Relaxed structures from a DFT study of AlF3 adsorbed on Rh(111)

They can include metastable forms and reference structures, such as a clean host or a free molecule. Learned potentials proposed many of the starting structures, and made any amorphous part.

A slab (AlF3Rh64), relaxed in rev-vdW-DF2 with the first 32 atoms held:
68
Lattice="10.7803 0 0 -5.3901 9.336 0 0 0 22.5" pbc="T T F"
Rh 0 1.556 6
Rh 2.695 1.556 6
Rh 5.39 1.556 6
Rh 8.085 1.556 6
Rh -1.347 3.89 6
Rh 1.347 3.89 6
Rh 4.043 3.89 6
Rh 6.738 3.89 6
Rh -2.695 6.224 6
Rh 0 6.224 6
Rh 2.695 6.224 6
Rh 5.39 6.224 6
Rh -4.043 8.558 6
Rh -1.348 8.558 6
Rh 1.348 8.558 6
Rh 4.043 8.558 6
Rh 1.347 0.778 8.2
Rh 4.043 0.778 8.2
Rh 6.738 0.778 8.2
Rh 9.433 0.778 8.2
Rh 0 3.112 8.2
Rh 2.695 3.112 8.2
Rh 5.39 3.112 8.2
Rh 8.085 3.112 8.2
Rh -1.347 5.446 8.2
Rh 1.347 5.446 8.2
Rh 4.043 5.446 8.2
Rh 6.738 5.446 8.2
Rh -2.695 7.78 8.2
Rh 0 7.78 8.2
Rh 2.695 7.78 8.2
Rh 5.39 7.78 8.2
Rh 2.69 0.007 10.363
Rh 5.386 0.003 10.361
Rh 8.081 0.003 10.362
Rh 10.775 0.006 10.366
Rh -1.35 2.339 10.365
Rh 1.345 2.333 10.354
Rh 4.036 2.343 10.372
Rh 6.732 2.339 10.363
Rh -0.007 4.677 10.353
Rh 2.686 4.67 10.393
Rh 5.374 4.668 10.381
Rh 8.081 4.671 10.366
Rh -1.349 7.003 10.364
Rh 1.347 7.001 10.372
Rh 4.029 6.999 10.382
Rh 6.73 7.005 10.362
Rh 5.391 1.548 12.523
Rh -0.003 1.569 12.534
Rh 2.682 1.552 12.525
Rh 8.082 1.562 12.528
Rh -1.345 3.896 12.532
Rh 1.324 3.887 12.547
Rh 6.75 3.895 12.528
Rh -2.701 6.231 12.529
Rh -0.023 6.229 12.528
Rh 5.404 6.239 12.523
Rh -4.046 8.564 12.529
Rh -1.357 8.564 12.528
Rh 1.335 8.577 12.523
Rh 4.045 8.577 12.527
Rh 4.068 3.876 12.575
Rh 2.686 6.263 12.574
Al 2.29 4.444 14.825
F 3.897 3.8 14.862
F 2.522 6.159 14.862
F 1.296 3.864 16.02

A slab (AlF3Rh64), relaxed in rev-vdW-DF2 with the first 32 atoms held:
68
Lattice="10.7803 0 0 -5.3901 9.336 0 0 0 22.5" pbc="T T F"
Rh 0 1.556 6
Rh 2.695 1.556 6
Rh 5.39 1.556 6
Rh 8.085 1.556 6
Rh -1.347 3.89 6
Rh 1.347 3.89 6
Rh 4.043 3.89 6
Rh 6.738 3.89 6
Rh -2.695 6.224 6
Rh 0 6.224 6
Rh 2.695 6.224 6
Rh 5.39 6.224 6
Rh -4.043 8.558 6
Rh -1.348 8.558 6
Rh 1.348 8.558 6
Rh 4.043 8.558 6
Rh 1.347 0.778 8.2
Rh 4.043 0.778 8.2
Rh 6.738 0.778 8.2
Rh 9.433 0.778 8.2
Rh 0 3.112 8.2
Rh 2.695 3.112 8.2
Rh 5.39 3.112 8.2
Rh 8.085 3.112 8.2
Rh -1.347 5.446 8.2
Rh 1.347 5.446 8.2
Rh 4.043 5.446 8.2
Rh 6.738 5.446 8.2
Rh -2.695 7.78 8.2
Rh 0 7.78 8.2
Rh 2.695 7.78 8.2
Rh 5.39 7.78 8.2
Rh 2.686 0.005 10.364
Rh 5.384 0.005 10.363
Rh 8.081 0.009 10.372
Rh 10.771 -0.001 10.353
Rh 1.344 2.342 10.353
Rh 4.036 2.336 10.366
Rh 6.741 2.334 10.38
Rh 9.429 2.336 10.395
Rh -2.693 4.665 10.38
Rh -0.01 4.667 10.373
Rh 2.686 4.669 10.364
Rh 5.387 4.67 10.361
Rh -1.355 7.005 10.363
Rh 1.341 7.006 10.36
Rh 4.037 7.009 10.364
Rh 6.732 7.007 10.366
Rh 0.009 1.551 12.549
Rh 2.678 1.562 12.533
Rh 5.365 1.559 12.528
Rh 1.354 3.894 12.526
Rh 4.031 3.897 12.528
Rh 6.707 3.908 12.526
Rh -2.71 6.244 12.528
Rh -0.003 6.241 12.522
Rh 2.688 6.228 12.528
Rh 5.379 6.231 12.528
Rh -4.056 8.57 12.533
Rh -1.359 8.565 12.526
Rh 1.331 8.553 12.522
Rh 4.042 8.551 12.526
Rh 8.049 1.545 12.571
Rh -1.356 3.927 12.572
Al -0.976 2.118 14.828
F 8.203 1.466 14.87
F -1.212 3.831 14.87
F 0.032 1.536 16.01

A slab (AlF3Rh64), relaxed in rev-vdW-DF2 with the first 32 atoms held:
68
Lattice="10.7803 0 0 -5.3901 9.336 0 0 0 22.5" pbc="T T F"
Rh 0 1.556 6
Rh 2.695 1.556 6
Rh 5.39 1.556 6
Rh 8.085 1.556 6
Rh -1.347 3.89 6
Rh 1.347 3.89 6
Rh 4.043 3.89 6
Rh 6.738 3.89 6
Rh -2.695 6.224 6
Rh 0 6.224 6
Rh 2.695 6.224 6
Rh 5.39 6.224 6
Rh -4.043 8.558 6
Rh -1.348 8.558 6
Rh 1.348 8.558 6
Rh 4.043 8.558 6
Rh 1.347 0.778 8.2
Rh 4.043 0.778 8.2
Rh 6.738 0.778 8.2
Rh 9.433 0.778 8.2
Rh 0 3.112 8.2
Rh 2.695 3.112 8.2
Rh 5.39 3.112 8.2
Rh 8.085 3.112 8.2
Rh -1.347 5.446 8.2
Rh 1.347 5.446 8.2
Rh 4.043 5.446 8.2
Rh 6.738 5.446 8.2
Rh -2.695 7.78 8.2
Rh 0 7.78 8.2
Rh 2.695 7.78 8.2
Rh 5.39 7.78 8.2
Rh 2.688 0.009 10.372
Rh 5.385 0.005 10.363
Rh 8.083 0.005 10.365
Rh 1.339 2.336 10.393
Rh 4.027 2.334 10.381
Rh 6.733 2.337 10.367
Rh 9.425 2.343 10.353
Rh -2.696 4.669 10.364
Rh 0 4.667 10.372
Rh 2.681 4.665 10.383
Rh 5.383 4.671 10.362
Rh -4.047 7.009 10.363
Rh -1.352 7.005 10.361
Rh 1.344 7.006 10.362
Rh 4.038 7.008 10.366
Rh 5.388 9.335 10.354
Rh -0.023 1.553 12.547
Rh 5.402 1.561 12.529
Rh 8.088 1.562 12.532
Rh -1.37 3.894 12.527
Rh 4.056 3.905 12.523
Rh 6.732 3.897 12.529
Rh -2.705 6.23 12.529
Rh -0.013 6.243 12.523
Rh 2.697 6.243 12.527
Rh 5.386 6.23 12.529
Rh -4.056 8.554 12.525
Rh -1.347 8.55 12.523
Rh 1.344 8.564 12.528
Rh 4.039 8.571 12.534
Rh 2.72 1.542 12.576
Rh 1.339 3.929 12.574
Al 0.941 2.112 14.828
F 2.547 1.464 14.864
F 1.175 3.827 14.863
F -0.056 1.533 16.022

A slab (AlF3Rh64), relaxed in rev-vdW-DF2 with the first 32 atoms held:
68
Lattice="10.7803 0 0 -5.3901 9.336 0 0 0 22.5" pbc="T T F"
Rh 0 1.556 6
Rh 2.695 1.556 6
Rh 5.39 1.556 6
Rh 8.085 1.556 6
Rh -1.347 3.89 6
Rh 1.347 3.89 6
Rh 4.043 3.89 6
Rh 6.738 3.89 6
Rh -2.695 6.224 6
Rh 0 6.224 6
Rh 2.695 6.224 6
Rh 5.39 6.224 6
Rh -4.043 8.558 6
Rh -1.348 8.558 6
Rh 1.348 8.558 6
Rh 4.043 8.558 6
Rh 1.347 0.778 8.2
Rh 4.043 0.778 8.2
Rh 6.738 0.778 8.2
Rh 9.433 0.778 8.2
Rh 0 3.112 8.2
Rh 2.695 3.112 8.2
Rh 5.39 3.112 8.2
Rh 8.085 3.112 8.2
Rh -1.347 5.446 8.2
Rh 1.347 5.446 8.2
Rh 4.043 5.446 8.2
Rh 6.738 5.446 8.2
Rh -2.695 7.78 8.2
Rh 0 7.78 8.2
Rh 2.695 7.78 8.2
Rh 5.39 7.78 8.2
Rh 9.419 2.342 10.344
Rh -0.001 0.005 10.379
Rh 2.683 0.007 10.394
Rh 5.382 0.003 10.363
Rh 8.084 0.002 10.363
Rh 1.343 2.332 10.379
Rh 4.033 2.334 10.373
Rh 6.735 2.335 10.365
Rh -0.002 4.668 10.363
Rh 2.688 4.668 10.367
Rh 5.386 4.67 10.36
Rh 8.083 4.67 10.365
Rh -4.047 7.011 10.373
Rh -1.354 7.007 10.363
Rh 1.343 7.005 10.362
Rh 4.039 7.008 10.367
Rh -0.019 1.567 12.548
Rh 5.399 1.56 12.527
Rh 8.087 1.56 12.528
Rh -1.35 3.886 12.528
Rh 1.334 3.909 12.535
Rh 4.045 3.903 12.522
Rh 6.734 3.892 12.53
Rh -2.694 6.214 12.527
Rh -0.005 6.226 12.527
Rh 2.688 6.228 12.531
Rh 5.38 6.215 12.522
Rh -1.333 8.55 12.526
Rh 1.344 8.561 12.527
Rh 4.02 8.56 12.535
Rh 2.714 1.578 12.569
Rh -4.052 8.531 12.569
Al 0.944 1.011 14.832
F 2.547 1.663 14.865
F -4.211 8.633 14.865
F -0.058 1.59 16.021

A slab (AlF3Rh64), relaxed in rev-vdW-DF2 with the first 32 atoms held:
68
Lattice="10.7803 0 0 -5.3901 9.336 0 0 0 22.5" pbc="T T F"
Rh 0 1.556 6
Rh 2.695 1.556 6
Rh 5.39 1.556 6
Rh 8.085 1.556 6
Rh -1.347 3.89 6
Rh 1.347 3.89 6
Rh 4.043 3.89 6
Rh 6.738 3.89 6
Rh -2.695 6.224 6
Rh 0 6.224 6
Rh 2.695 6.224 6
Rh 5.39 6.224 6
Rh -4.043 8.558 6
Rh -1.348 8.558 6
Rh 1.348 8.558 6
Rh 4.043 8.558 6
Rh 1.347 0.778 8.2
Rh 4.043 0.778 8.2
Rh 6.738 0.778 8.2
Rh 9.433 0.778 8.2
Rh 0 3.112 8.2
Rh 2.695 3.112 8.2
Rh 5.39 3.112 8.2
Rh 8.085 3.112 8.2
Rh -1.347 5.446 8.2
Rh 1.347 5.446 8.2
Rh 4.043 5.446 8.2
Rh 6.738 5.446 8.2
Rh -2.695 7.78 8.2
Rh 0 7.78 8.2
Rh 2.695 7.78 8.2
Rh 5.39 7.78 8.2
Rh 8.08 4.661 10.344
Rh 0 0.001 10.373
Rh 5.378 0.001 10.376
Rh 8.08 0.005 10.361
Rh -1.352 2.34 10.364
Rh 1.343 2.336 10.362
Rh 4.036 2.337 10.362
Rh 6.733 2.341 10.365
Rh -0.008 4.675 10.363
Rh 2.689 4.673 10.363
Rh 5.387 4.675 10.364
Rh -4.044 7.01 10.38
Rh -1.358 7.01 10.377
Rh 1.338 7.006 10.367
Rh 4.04 7.005 10.366
Rh -2.701 9.331 10.395
Rh -0.015 1.578 12.526
Rh 2.687 1.585 12.524
Rh 5.39 1.574 12.525
Rh 8.077 1.567 12.528
Rh -1.361 3.905 12.529
Rh 1.339 3.897 12.526
Rh 4.034 3.898 12.528
Rh 6.734 3.904 12.531
Rh -2.701 6.219 12.543
Rh 0.001 6.217 12.535
Rh 2.689 6.228 12.53
Rh 5.375 6.22 12.533
Rh 1.355 8.566 12.523
Rh 4.019 8.565 12.524
Rh -4.084 8.575 12.573
Rh -1.322 8.572 12.571
Al -2.722 7.339 14.83
F -4.086 8.403 14.866
F -1.354 8.4 14.864
F -2.723 6.183 16.021
